Relaxed structures: P-43m Cu3TaSe4(100) on Cmce Bi2TeO6(010)

2 cells of Cu3TaSe4(100) on 2 of Bi2TeO6(010), with [011] along [10-1]; the film is strained by −4.4% and −4.6% in the plane and +2.6% along its normal. The learned potential PET-MAD placed the film on the substrate, for up to three pairs of terminations. DFT then relaxed up to 6 Å on each side of the interface, with the rest of the substrate held and the rest of the film rigid, and the same atoms of each slab alone.

The interface (24 Bi, 24 Cu, 72 O, 32 Se, 8 Ta and 12 Te atoms), relaxed in r2SCAN+rVV10:
172
Lattice="5.362 5.3732 0 -5.362 5.3732 0 0 0 64" pbc="T T F"
O -1.409 1.718 7.716
O -4.091 6.346 7.719
O 1.271 6.346 7.719
O -1.409 7.091 7.716
Bi 0.225 2.377 8.776
Bi -2.455 5.683 8.767
Bi 2.907 5.683 8.767
Bi 0.225 7.751 8.776
O -0.152 0.562 10.041
O -0.152 5.935 10.041
O -2.833 7.492 10.043
O 2.529 7.492 10.043
O -1.135 3.772 11.359
O -3.817 4.286 11.358
O 1.545 4.286 11.358
O -1.135 9.145 11.359
Te -0.037 5.378 11.85
Te 5.325 5.378 11.85
Te 2.643 2.679 11.851
Te 2.643 8.053 11.851
O 1.063 1.587 12.314
O -1.618 6.473 12.316
O 3.744 6.473 12.316
O 1.063 6.96 12.314
O -2.681 3.08 13.687
O 2.681 3.08 13.687
O 0 4.98 13.687
O 0 10.353 13.687
Bi 0 2.739 14.701
Bi -2.681 5.321 14.701
Bi 2.681 5.321 14.701
Bi 0 8.112 14.701
O -1.341 1.343 16.007
O 1.341 1.343 16.007
O -4.022 4.03 15.969
O -1.341 4.03 15.969
O 1.341 4.03 15.969
O 4.021 4.03 15.969
O -1.341 6.717 16.007
O 1.341 6.717 16.007
Bi 0 0.052 17.275
Bi 0 5.425 17.275
Bi -2.681 8.008 17.275
Bi 2.681 8.008 17.275
O 0 2.293 18.289
O -2.681 5.766 18.289
O 2.681 5.766 18.289
O 0 7.667 18.289
O -4.021 4.03 19.669
O -1.341 4.03 19.669
O 1.341 4.03 19.669
O 4.022 4.03 19.669
Te 0 2.687 20.111
Te -2.681 5.373 20.111
Te 2.681 5.373 20.111
Te 0 8.06 20.111
O -1.341 1.343 20.552
O 1.341 1.343 20.552
O -1.341 6.717 20.552
O 1.341 6.717 20.552
O 0 3.08 21.933
O -2.681 4.98 21.933
O 2.681 4.98 21.933
O 0 8.453 21.933
Bi -2.681 2.739 22.947
Bi 2.681 2.739 22.947
Bi 0 5.321 22.947
Bi 0 10.695 22.947
O -4.022 4.03 24.214
O -1.341 4.03 24.214
O 1.341 4.03 24.214
O 4.021 4.03 24.214
O -1.341 1.343 24.253
O 1.341 1.343 24.253
O -1.341 6.717 24.253
O 1.341 6.717 24.253
Bi 0 2.635 25.52
Bi -2.681 5.425 25.52
Bi 2.681 5.425 25.52
Bi 0 8.008 25.52
O 0 0.393 26.535
O 0 5.766 26.535
O -2.681 7.667 26.535
O 2.681 7.667 26.535
O -1.085 3.794 27.918
O -3.789 4.241 27.936
O 1.617 4.264 27.959
O -1.064 9.132 27.987
Te -2.644 2.674 28.389
Te -5.329 5.362 28.358
Te 0.005 5.367 28.355
Te -2.654 8.033 28.357
O 1.145 1.559 28.847
O -1.576 6.429 28.782
O 3.799 6.412 28.751
O 1.124 6.932 28.826
O 0.192 4.802 30.148
O -2.595 3.138 30.191
O 2.797 3.098 30.191
O 0.071 10.345 30.218
Bi 2.46 5.054 31.101
Bi 0.237 8.577 31.483
Bi -3.614 6.476 31.822
Bi -1.021 4.128 31.889
O -1.584 6.149 31.931
O 3.863 4.035 32.372
O 1.117 4.272 32.511
O -3.796 4.495 32.479
Cu 2.557 3.408 33.803
Se 1.341 1.758 34.995
Se -1.257 4.523 35.026
Se 1.242 7.234 34.979
Se 3.985 4.701 35.238
Ta -2.716 3.185 36.437
Cu -0.034 3.095 36.483
Cu -2.592 5.873 36.468
Cu -0.023 8.575 36.518
Ta 2.646 3.189 36.562
Cu 2.425 5.901 36.599
Se -4.054 4.618 37.922
Se -1.393 1.775 37.961
Se 1.171 4.485 38.029
Se -1.292 7.178 37.997
Cu -2.73 3.205 39.357
Cu 2.651 3.165 39.394
Se 1.26 1.796 40.782
Se -1.347 4.575 40.784
Se 4.014 4.575 40.784
Se 1.26 7.169 40.782
Cu -0.042 3.184 42.245
Cu -0.042 8.558 42.245
Ta -2.723 3.183 42.251
Ta 2.639 3.183 42.251
Cu -2.73 5.87 42.262
Cu 2.633 5.87 42.262
Se -1.34 1.802 43.722
Se -4.113 4.563 43.72
Se 1.249 4.563 43.72
Se -1.34 7.175 43.722
Cu -2.727 3.185 45.134
Cu 2.635 3.185 45.134
Se 1.26 1.796 46.546
Se -1.347 4.575 46.547
Se 4.014 4.575 46.547
Se 1.26 7.169 46.546
Ta -2.723 3.183 48.015
Cu -0.042 3.184 48.009
Ta 2.639 3.183 48.015
Cu -2.73 5.87 48.026
Cu 2.633 5.87 48.026
Cu -0.042 8.558 48.009
Se -1.34 1.802 49.485
Se -4.113 4.563 49.484
Se 1.249 4.563 49.484
Se -1.34 7.175 49.485
Cu -2.727 3.185 50.897
Cu 2.635 3.185 50.897
Se 1.264 1.801 52.337
Se -1.332 4.579 52.257
Se 4.014 4.564 52.333
Se 1.249 7.16 52.261
Ta -2.717 3.181 53.698
Cu -0.035 3.249 53.761
Ta 2.644 3.18 53.836
Cu -2.657 5.87 53.769
Cu 2.574 5.866 53.77
Cu -0.04 8.498 53.761
Se -1.31 1.767 55.203
Se -4.131 4.594 55.201
Se 1.275 4.547 55.276
Se -1.347 7.182 55.271
Cu -2.733 3.168 56.325

The strained slab of P-43m Cu3TaSe4(100) alone (24 Cu, 32 Se and 8 Ta atoms), relaxed in r2SCAN+rVV10:
64
Lattice="5.362 5.3732 0 -5.362 5.3732 0 0 0 35.84" pbc="T T F"
Cu 2.61 3.19 6.739
Se -1.367 4.552 7.782
Se 1.246 7.186 7.78
Se 1.211 1.763 7.853
Se 4.025 4.603 7.851
Ta -2.742 3.182 9.215
Cu -0.062 3.237 9.289
Cu -2.669 5.868 9.288
Cu 2.545 5.87 9.289
Cu -0.061 8.499 9.283
Ta 2.62 3.182 9.364
Se -1.364 1.794 10.715
Se -4.122 4.57 10.713
Se 1.221 4.575 10.8
Se -1.342 7.162 10.797
Cu -2.743 3.183 12.131
Cu 2.622 3.181 12.175
Se 1.242 1.792 13.562
Se -1.365 4.571 13.563
Se 3.997 4.571 13.563
Se 1.243 7.165 13.562
Ta -2.74 3.179 15.03
Cu -0.059 3.181 15.024
Ta 2.622 3.179 15.03
Cu -2.747 5.866 15.041
Cu 2.615 5.866 15.041
Cu -0.059 8.554 15.024
Se -1.357 1.798 16.501
Se -4.13 4.559 16.499
Se 1.232 4.559 16.499
Se -1.357 7.171 16.501
Cu -2.744 3.181 17.913
Cu 2.618 3.181 17.913
Se 1.242 1.792 19.325
Se -1.365 4.571 19.326
Se 3.997 4.571 19.326
Se 1.243 7.165 19.325
Ta -2.74 3.179 20.794
Cu -0.059 3.181 20.788
Ta 2.622 3.179 20.794
Cu -2.747 5.866 20.805
Cu 2.615 5.866 20.805
Cu -0.059 8.554 20.788
Se -1.357 1.798 22.264
Se -4.13 4.559 22.263
Se 1.232 4.559 22.263
Se -1.357 7.171 22.264
Cu -2.744 3.181 23.676
Cu 2.618 3.181 23.676
Se -1.349 4.576 25.036
Se 1.232 7.156 25.04
Se 1.247 1.797 25.116
Se 3.997 4.56 25.113
Ta -2.734 3.177 26.477
Cu -0.053 3.246 26.54
Cu -2.675 5.866 26.548
Cu 2.557 5.862 26.549
Cu -0.057 8.494 26.54
Ta 2.627 3.176 26.615
Se -1.327 1.763 27.982
Se -4.148 4.59 27.98
Se 1.258 4.543 28.055
Se -1.364 7.178 28.05
Cu -2.751 3.164 29.104
